Relaxed structures from a DFT study of an adlayer of atomic F on Ni/Si-terminated NiSi(010) (axes b < a < c)

They can include metastable forms and reference structures, such as a clean host or a free molecule. Learned potentials proposed many of the starting structures, and made any amorphous part.

A slab (F16Ni40Si40), relaxed in rev-vdW-DF2 with the first 32 atoms held:
96
Lattice="11.2008 0 0 -5.6004 10.3126 0 0 0 22.5" pbc="T T F"
Ni 1.742 0.04 6
Ni 7.342 0.04 6
Si -0.473 0.931 6
Si 5.128 0.931 6
Ni 1.058 2.618 6
Ni 6.659 2.618 6
Si 3.273 3.509 6
Si 8.873 3.509 6
Ni 1.742 5.196 6
Ni 7.343 5.196 6
Si -0.473 6.087 6
Si 5.128 6.087 6
Ni 1.058 7.774 6
Ni 6.659 7.774 6
Si -2.328 8.666 6
Si 3.273 8.666 6
Si 2.328 1.647 7.682
Si 7.928 1.647 7.682
Ni -1.058 2.538 7.682
Ni 4.542 2.538 7.682
Si 0.473 4.225 7.682
Si 6.073 4.225 7.682
Ni -1.742 5.117 7.682
Ni 3.858 5.117 7.682
Si -3.273 6.803 7.682
Si 2.328 6.803 7.682
Ni -1.058 7.695 7.682
Ni 4.542 7.695 7.682
Si 0.473 9.382 7.682
Si 6.073 9.382 7.682
Ni -1.742 10.273 7.682
Ni 3.858 10.273 7.682
Si 5.152 0.982 9.308
Ni 1.033 2.639 9.299
Si 3.235 3.492 9.331
Ni 1.731 5.188 9.342
Si 5.155 6.058 9.333
Si -2.354 8.666 9.343
Si 3.208 8.686 9.269
Ni 1.727 0.059 9.372
Ni 7.308 0.077 9.362
Si -0.463 0.956 9.361
Ni 6.705 2.652 9.397
Si 8.942 3.581 9.398
Ni 7.385 5.215 9.382
Si -0.478 6.026 9.396
Ni 1.058 7.76 9.353
Ni 6.661 7.772 9.37
Ni 4.537 7.695 10.825
Ni 3.816 0.023 10.858
Si 2.458 6.768 10.936
Ni -1.066 7.611 10.876
Si 0.334 9.362 10.945
Ni 3.863 10.204 10.906
Si 8.089 1.684 11.027
Ni -1.014 2.578 11.025
Si 5.988 4.298 10.956
Ni 3.887 5.023 10.954
Si -3.176 6.877 11.044
Si 5.995 9.416 10.986
Si 2.234 1.688 11.053
Ni 4.413 2.511 11.056
Si 0.552 4.185 11.074
Ni -1.593 5.161 11.353
Ni 7.311 0.061 12.328
Ni 6.608 2.687 12.323
Ni 1.131 7.756 12.361
Ni 1.916 5.207 12.452
Ni 7.209 5.385 12.466
Ni 6.616 7.824 12.488
Si 3.18 8.648 12.5
Ni 1.486 0.094 12.576
Si 5.213 0.903 12.551
Ni 1.101 2.636 12.676
Si 8.646 3.583 12.707
Si 3.68 3.675 12.923
Si -0.175 5.749 13.159
F -1.703 8.873 13.163
F 9.697 0.741 13.83
F 5.043 3.592 13.86
F -0.081 7.226 13.942
F 3.975 8.418 13.881
F 4.607 0.837 14.038
Si -3.042 8.456 14.004
F 2.778 2.901 14.077
Si 0.063 0.757 14.219
F 8.955 3.222 14.234
F 4.409 5.911 14.416
Si 6.013 6.121 14.386
F -0.385 4.893 14.497
F 0.277 2.314 14.682
F -2.541 7.096 14.718
F -3.033 9.523 15.19
F 6.123 7.491 15.252
F 6.656 5.046 15.378
F -5.502 10.281 15.594

A slab (F16Ni40Si40), relaxed in rev-vdW-DF2 with the first 32 atoms held:
96
Lattice="11.2008 0 0 -5.6004 10.3126 0 0 0 22.5" pbc="T T F"
Ni 1.742 0.04 6
Ni 7.342 0.04 6
Si -0.473 0.931 6
Si 5.128 0.931 6
Ni 1.058 2.618 6
Ni 6.659 2.618 6
Si 3.273 3.509 6
Si 8.873 3.509 6
Ni 1.742 5.196 6
Ni 7.343 5.196 6
Si -0.473 6.087 6
Si 5.128 6.087 6
Ni 1.058 7.774 6
Ni 6.659 7.774 6
Si -2.328 8.666 6
Si 3.273 8.666 6
Si 2.328 1.647 7.682
Si 7.928 1.647 7.682
Ni -1.058 2.538 7.682
Ni 4.542 2.538 7.682
Si 0.473 4.225 7.682
Si 6.073 4.225 7.682
Ni -1.742 5.117 7.682
Ni 3.858 5.117 7.682
Si -3.273 6.803 7.682
Si 2.328 6.803 7.682
Ni -1.058 7.695 7.682
Ni 4.542 7.695 7.682
Si 0.473 9.382 7.682
Si 6.073 9.382 7.682
Ni -1.742 10.273 7.682
Ni 3.858 10.273 7.682
Si 5.187 0.973 9.274
Ni 1.033 2.627 9.348
Si 3.233 3.5 9.314
Ni 1.732 5.197 9.333
Si 5.139 6.081 9.343
Si -2.358 8.631 9.332
Si 3.24 8.701 9.296
Ni 1.732 0.031 9.378
Ni 7.33 0.067 9.367
Si -0.464 0.928 9.368
Ni 6.683 2.664 9.391
Si 8.89 3.582 9.351
Ni 7.375 5.235 9.382
Si -0.478 6.036 9.392
Ni 1.073 7.758 9.354
Ni 6.656 7.779 9.377
Ni -1.721 10.281 10.794
Ni -1.083 2.597 10.949
Ni -1.056 7.617 10.889
Ni 4.539 7.713 10.869
Si 2.366 1.633 10.987
Si 8.064 1.67 11.015
Ni 4.453 2.518 11.009
Si 0.513 4.228 11.047
Si 5.991 4.325 10.958
Ni 3.871 5.034 10.96
Si 2.45 6.8 10.963
Si -3.171 6.881 11.045
Si 0.381 9.341 10.968
Ni 3.886 10.232 10.98
Si 6.009 9.439 11.053
Ni -1.616 5.16 11.341
Ni 6.591 2.68 12.308
Ni 7.312 0.083 12.372
Ni 0.92 2.394 12.357
Ni 1.885 5.241 12.425
Ni 1.142 7.779 12.423
Si 5.194 0.887 12.515
Ni 7.238 5.349 12.472
Ni 6.63 7.788 12.481
Ni -3.804 10.298 12.506
Si 3.197 8.7 12.563
Si 8.645 3.533 12.683
Si 3.787 3.741 12.858
Si -0.204 5.738 13.151
F -1.679 8.803 13.356
F 5.013 3.427 13.907
F 4.466 0.847 13.953
F 2.593 3.527 13.966
F -0.04 7.163 14.012
F 3.943 8.446 13.961
Si -3.036 8.24 14.052
F 0.057 2.193 14.207
F 8.921 3.058 14.187
F 4.372 5.791 14.266
Si 5.994 5.957 14.343
F -0.411 4.798 14.432
Si 0.972 0.831 14.466
F -2.535 6.802 14.623
F 6.072 7.337 15.19
F 5.508 10.23 15.211
F 6.529 4.902 15.414
F -3.135 9.098 15.397
F 2.018 1.364 15.534

A slab (F17Ni40Si40), relaxed in rev-vdW-DF2 with the first 32 atoms held:
97
Lattice="11.2008 0 0 -5.6004 10.3126 0 0 0 22.5" pbc="T T F"
Ni 1.742 0.04 6
Ni 7.342 0.04 6
Si -0.473 0.931 6
Si 5.128 0.931 6
Ni 1.058 2.618 6
Ni 6.659 2.618 6
Si 3.273 3.509 6
Si 8.873 3.509 6
Ni 1.742 5.196 6
Ni 7.343 5.196 6
Si -0.473 6.087 6
Si 5.128 6.087 6
Ni 1.058 7.774 6
Ni 6.659 7.774 6
Si -2.328 8.666 6
Si 3.273 8.666 6
Si 2.328 1.647 7.682
Si 7.928 1.647 7.682
Ni -1.058 2.538 7.682
Ni 4.542 2.538 7.682
Si 0.473 4.225 7.682
Si 6.073 4.225 7.682
Ni -1.742 5.117 7.682
Ni 3.858 5.117 7.682
Si -3.273 6.803 7.682
Si 2.328 6.803 7.682
Ni -1.058 7.695 7.682
Ni 4.542 7.695 7.682
Si 0.473 9.382 7.682
Si 6.073 9.382 7.682
Ni -1.742 10.273 7.682
Ni 3.858 10.273 7.682
Ni 6.667 2.611 9.249
Si -2.408 8.737 9.249
Ni 1.674 0.086 9.348
Si 8.851 3.511 9.291
Si -0.399 6.093 9.278
Ni 7.383 0.043 9.378
Si 5.119 0.987 9.395
Si 10.657 0.99 9.403
Ni 1.052 2.662 9.392
Si 3.344 3.498 9.427
Ni 1.772 5.181 9.392
Ni 7.273 5.198 9.369
Si 5.072 6.108 9.432
Ni 1.132 7.792 9.372
Ni 6.594 7.795 9.354
Si 3.381 8.685 9.475
Ni -1.811 5.131 10.834
Ni -1.069 7.728 10.751
Si 2.426 1.691 10.931
Si 5.905 3.984 10.882
Si -3.142 6.911 10.866
Si 7.932 1.769 10.968
Si 0.309 4.433 11.046
Si 2.483 6.8 10.968
Si 0.446 9.401 10.977
Si 5.944 9.428 10.954
Ni -1.712 10.245 10.967
Ni -1.128 2.628 11.091
Ni 3.931 4.986 11.06
Ni 9.458 0.033 11.234
Ni 4.468 7.713 11.585
Ni 4.444 2.365 11.781
Ni 7.123 5.365 12.146
Ni 0.788 7.483 12.21
Ni 0.971 2.716 12.322
Ni 6.836 7.932 12.336
Ni 1.825 0.092 12.36
Ni 7.277 0.242 12.418
Ni 1.877 5.15 12.376
Si -2.269 8.681 12.539
Ni 6.753 2.781 12.554
Si 8.713 3.829 12.59
Si 10.511 1.246 12.963
Si 3.146 8.912 13.042
Si 3.236 3.637 13.251
Si 5.211 6.937 13.733
F 0.426 0.351 13.849
Si 5.179 1.465 13.845
F 1.94 8.044 13.834
F 6.024 5.483 13.856
F 6.023 0.027 13.973
F 2.185 2.517 13.97
F -1.618 8.532 13.995
F -2.131 4.264 14.089
F 9.541 1.643 14.188
F -0.381 6.337 14.196
Si 0.847 5.298 14.366
F 3.885 9.332 14.419
F 4.025 3.994 14.606
F 6.236 7.852 14.609
F 6.203 2.398 14.723
F 4.016 6.646 14.734
F 4.017 1.07 14.86
F 0.224 3.938 14.934
F 1.683 5.86 15.594

A slab (F17Ni40Si40), relaxed in rev-vdW-DF2 with the first 32 atoms held:
97
Lattice="11.2008 0 0 -5.6004 10.3126 0 0 0 22.5" pbc="T T F"
Ni 1.742 0.04 6
Ni 7.342 0.04 6
Si -0.473 0.931 6
Si 5.128 0.931 6
Ni 1.058 2.618 6
Ni 6.659 2.618 6
Si 3.273 3.509 6
Si 8.873 3.509 6
Ni 1.742 5.196 6
Ni 7.343 5.196 6
Si -0.473 6.087 6
Si 5.128 6.087 6
Ni 1.058 7.774 6
Ni 6.659 7.774 6
Si -2.328 8.666 6
Si 3.273 8.666 6
Si 2.328 1.647 7.682
Si 7.928 1.647 7.682
Ni -1.058 2.538 7.682
Ni 4.542 2.538 7.682
Si 0.473 4.225 7.682
Si 6.073 4.225 7.682
Ni -1.742 5.117 7.682
Ni 3.858 5.117 7.682
Si -3.273 6.803 7.682
Si 2.328 6.803 7.682
Ni -1.058 7.695 7.682
Ni 4.542 7.695 7.682
Si 0.473 9.382 7.682
Si 6.073 9.382 7.682
Ni -1.742 10.273 7.682
Ni 3.858 10.273 7.682
Si -0.442 0.844 9.349
Si 5.146 1.017 9.335
Ni 1.045 2.613 9.299
Si 3.219 3.5 9.321
Ni 7.375 5.224 9.35
Si 5.185 6.077 9.288
Ni 1.036 7.799 9.343
Ni 6.699 7.77 9.311
Si 3.268 8.73 9.326
Ni 1.733 0.025 9.372
Ni 7.332 0.077 9.395
Si 8.921 3.555 9.387
Ni 1.669 5.237 9.37
Si -0.574 6.137 9.426
Si -2.337 8.644 9.371
Ni 6.679 2.688 9.466
Ni 4.597 7.672 10.782
Ni 3.834 0.03 10.9
Ni -0.956 2.409 10.918
Si 0.326 4.265 10.936
Ni 3.833 5.106 10.851
Si 2.47 6.949 10.928
Si 2.271 1.664 11.018
Si 8.142 1.697 11
Ni -1.235 7.667 11.024
Si 0.31 9.387 10.974
Ni 4.41 2.618 11.132
Si 6.012 4.461 11.061
Ni -1.783 5.059 11.183
Si -3.391 6.777 11.2
Si -4.948 9.154 11.16
Ni 3.964 10.175 11.155
Ni 7.277 0.178 12.324
Ni 6.661 2.728 12.275
Ni 1.788 5.324 12.263
Ni 1.109 7.831 12.396
Ni 0.967 2.715 12.49
Ni 1.761 0.009 12.601
Si 5.216 1.019 12.595
Si -0.335 0.857 12.669
Si 3.451 3.848 12.82
Ni 7.243 5.216 12.841
Si 3.08 8.799 12.963
F -0.684 7.109 13.113
Ni -4.088 7.85 13.057
F 4.274 7.752 13.342
Si -0.741 5.303 13.394
F -0.498 3.635 13.716
F 2.563 2.888 13.867
F 4.327 4.563 13.953
F 0.833 5.55 14.014
F 4.622 0.697 14.051
F 10.331 0.863 14.183
Si 7.173 3.425 14.318
F 2.774 9.349 14.464
F 2.15 0.39 14.694
F -1.668 5.54 14.671
Si 6.689 6.383 14.752
Si -3.555 9.068 14.907
F 8.501 2.943 15.045
F 5.22 6.476 15.349
F 6.051 3.19 15.43
F -2.09 8.689 15.408
F 7.549 6.165 16.081
F -4.545 8.999 16.158

A slab (F17Ni40Si40), relaxed in rev-vdW-DF2 with the first 32 atoms held:
97
Lattice="11.2008 0 0 -5.6004 10.3126 0 0 0 22.5" pbc="T T F"
Ni 1.742 0.04 6
Ni 7.342 0.04 6
Si -0.473 0.931 6
Si 5.128 0.931 6
Ni 1.058 2.618 6
Ni 6.659 2.618 6
Si 3.273 3.509 6
Si 8.873 3.509 6
Ni 1.742 5.196 6
Ni 7.343 5.196 6
Si -0.473 6.087 6
Si 5.128 6.087 6
Ni 1.058 7.774 6
Ni 6.659 7.774 6
Si -2.328 8.666 6
Si 3.273 8.666 6
Si 2.328 1.647 7.682
Si 7.928 1.647 7.682
Ni -1.058 2.538 7.682
Ni 4.542 2.538 7.682
Si 0.473 4.225 7.682
Si 6.073 4.225 7.682
Ni -1.742 5.117 7.682
Ni 3.858 5.117 7.682
Si -3.273 6.803 7.682
Si 2.328 6.803 7.682
Ni -1.058 7.695 7.682
Ni 4.542 7.695 7.682
Si 0.473 9.382 7.682
Si 6.073 9.382 7.682
Ni -1.742 10.273 7.682
Ni 3.858 10.273 7.682
Ni 1.717 0.057 9.33
Si 5.175 0.98 9.299
Si 3.246 3.489 9.334
Ni 1.757 5.197 9.309
Si -0.404 6.058 9.301
Ni 1.119 7.786 9.348
Si -2.388 8.676 9.303
Ni 7.369 0.082 9.387
Si -0.482 0.963 9.386
Ni 1.029 2.663 9.403
Ni 6.68 2.658 9.369
Si 8.918 3.514 9.375
Ni 7.321 5.193 9.377
Si 5.086 6.074 9.385
Ni 6.635 7.761 9.378
Si 3.285 8.7 9.353
Ni -1.035 7.648 10.748
Ni -1.732 10.291 10.846
Ni -1.704 5.08 10.923
Si -3.108 6.845 10.949
Si 0.377 9.383 10.94
Si 2.293 1.596 11
Si 8.033 1.743 11.024
Si 5.944 4.27 10.971
Ni 3.812 5 11.008
Si 2.398 6.768 11.025
Ni 4.527 7.692 10.981
Si 6.073 9.366 11.049
Ni 4.418 2.503 11.097
Si 0.459 4.398 11.115
Ni 3.937 10.295 11.115
Ni -1.07 2.618 11.251
Ni 7.329 0.118 12.339
Ni 6.654 2.784 12.437
Ni 7.248 5.324 12.41
Ni 0.992 7.765 12.385
Si 5.262 0.929 12.548
Ni 1.076 2.695 12.495
Ni 6.88 7.757 12.496
Ni -3.827 10.289 12.535
Ni 1.883 5.249 12.592
Si 3.084 8.657 12.62
Si -0.306 0.923 12.739
Si 3.541 3.603 12.948
Si 8.832 3.65 12.995
F -1.082 8.182 13.543
F -1.527 4.838 13.773
F 4.665 0.725 14.03
F 2.532 2.754 14.021
F 4.797 3.539 14.005
Si -2.674 8.168 13.957
F 3.604 8.487 14.128
F 4.375 5.97 14.159
Si 5.988 6.112 14.218
F 10.448 0.627 14.253
F 8.709 2.646 14.271
F -2.952 9.644 14.594
F 1.202 5.479 14.814
F 6.037 7.634 14.829
F -2.576 7.204 15.226
F 6.471 5.217 15.448
F 0.166 3.27 15.623
Si 0.668 4.68 16.096
F -0.481 5.51 16.758
F 1.875 4.52 17.083

A slab (F17Ni40Si40), relaxed in rev-vdW-DF2 with the first 32 atoms held:
97
Lattice="11.2008 0 0 -5.6004 10.3126 0 0 0 22.5" pbc="T T F"
Ni 1.742 0.04 6
Ni 7.342 0.04 6
Si -0.473 0.931 6
Si 5.128 0.931 6
Ni 1.058 2.618 6
Ni 6.659 2.618 6
Si 3.273 3.509 6
Si 8.873 3.509 6
Ni 1.742 5.196 6
Ni 7.343 5.196 6
Si -0.473 6.087 6
Si 5.128 6.087 6
Ni 1.058 7.774 6
Ni 6.659 7.774 6
Si -2.328 8.666 6
Si 3.273 8.666 6
Si 2.328 1.647 7.682
Si 7.928 1.647 7.682
Ni -1.058 2.538 7.682
Ni 4.542 2.538 7.682
Si 0.473 4.225 7.682
Si 6.073 4.225 7.682
Ni -1.742 5.117 7.682
Ni 3.858 5.117 7.682
Si -3.273 6.803 7.682
Si 2.328 6.803 7.682
Ni -1.058 7.695 7.682
Ni 4.542 7.695 7.682
Si 0.473 9.382 7.682
Si 6.073 9.382 7.682
Ni -1.742 10.273 7.682
Ni 3.858 10.273 7.682
Ni 6.652 2.637 9.298
Si 8.852 3.523 9.31
Ni 1.758 5.211 9.287
Ni 6.646 7.756 9.334
Ni 1.725 0.037 9.35
Ni 7.354 0.046 9.382
Si -0.489 0.959 9.36
Si 5.088 1.021 9.414
Ni 1.058 2.652 9.351
Si 3.32 3.5 9.387
Ni 7.265 5.198 9.389
Si -0.476 6.173 9.369
Ni 1.083 7.809 9.37
Si -2.257 8.684 9.389
Si 3.363 8.695 9.431
Si 5.041 6.133 9.465
Si 2.391 1.728 10.938
Si 7.968 1.72 10.943
Si 5.862 4.136 10.924
Si 0.4 4.331 10.891
Ni -1.758 5.094 10.918
Si 2.441 6.818 10.908
Si -3.128 6.884 10.898
Si 5.951 9.334 10.896
Si 0.388 9.405 10.971
Ni -1.74 10.277 10.993
Ni -1.099 2.58 11.05
Ni 3.759 4.987 11.06
Ni 9.499 0.002 11.153
Ni -1.02 7.65 11.382
Ni 4.538 7.554 11.531
Ni 4.389 2.48 11.683
Ni 7.242 5.322 12.245
Ni 1.682 0.156 12.286
Ni 0.899 2.704 12.345
Ni 7.277 0.176 12.408
Ni 6.748 2.755 12.423
Ni 1.166 7.86 12.446
Ni 6.848 7.924 12.366
Ni 1.641 5.321 12.465
Si 8.759 3.686 12.615
Si -2.381 8.908 12.696
Si 3.18 8.847 12.78
Si 10.445 1.155 12.928
Si 3.091 3.691 13.1
F 2.113 6.704 13.749
Si -0.704 6.802 13.684
F 0.364 0.292 13.85
Si 5.116 1.661 13.782
F -0.019 5.308 13.831
Si 5.182 6.922 13.824
F 5.914 0.202 13.932
F 6.119 5.538 13.902
F 9.4 1.348 14.144
F 1.981 2.846 14.07
F -2.031 3.819 14.159
F -2.203 6.454 14.184
F 3.938 4.245 14.347
F 3.55 9.037 14.343
F -2.063 9.137 14.26
F 6.263 7.975 14.475
F 6.161 2.592 14.63
F 3.941 1.398 14.823
F -0.09 7.591 14.931
F 4.251 6.663 15.074
